Relaxed surfaces of Sc2Te (P4/nmm)

Miller indices refer to the conventional cell with roughly a = 4.2 Å, c = 7.8 Å. A slab's termination, or an adsorbate's site, needn't be the most stable one. Unless it was free, the lattice is the bulk crystal's, which may come from another functional.

A (001) slab with Te beyond the crystal's formula (Sc10Te6), relaxed in r2SCAN:
16
Lattice="4.1158 0 0 0 4.1158 0 0 0 34.7112" pbc="T T F"
Te 2.058 0 7.453
Sc 0 2.058 8.234
Sc 2.058 0 10.391
Te 0 2.058 11.116
Sc 0 0 13.323
Sc 2.058 2.058 13.323
Te 2.058 0 15.52
Sc 0 2.058 16.251
Sc 2.058 0 18.46
Te 0 2.058 19.191
Sc 0 0 21.388
Sc 2.058 2.058 21.388
Te 2.058 0 23.594
Sc 0 2.058 24.322
Sc 2.058 0 26.477
Te 0 2.058 27.263
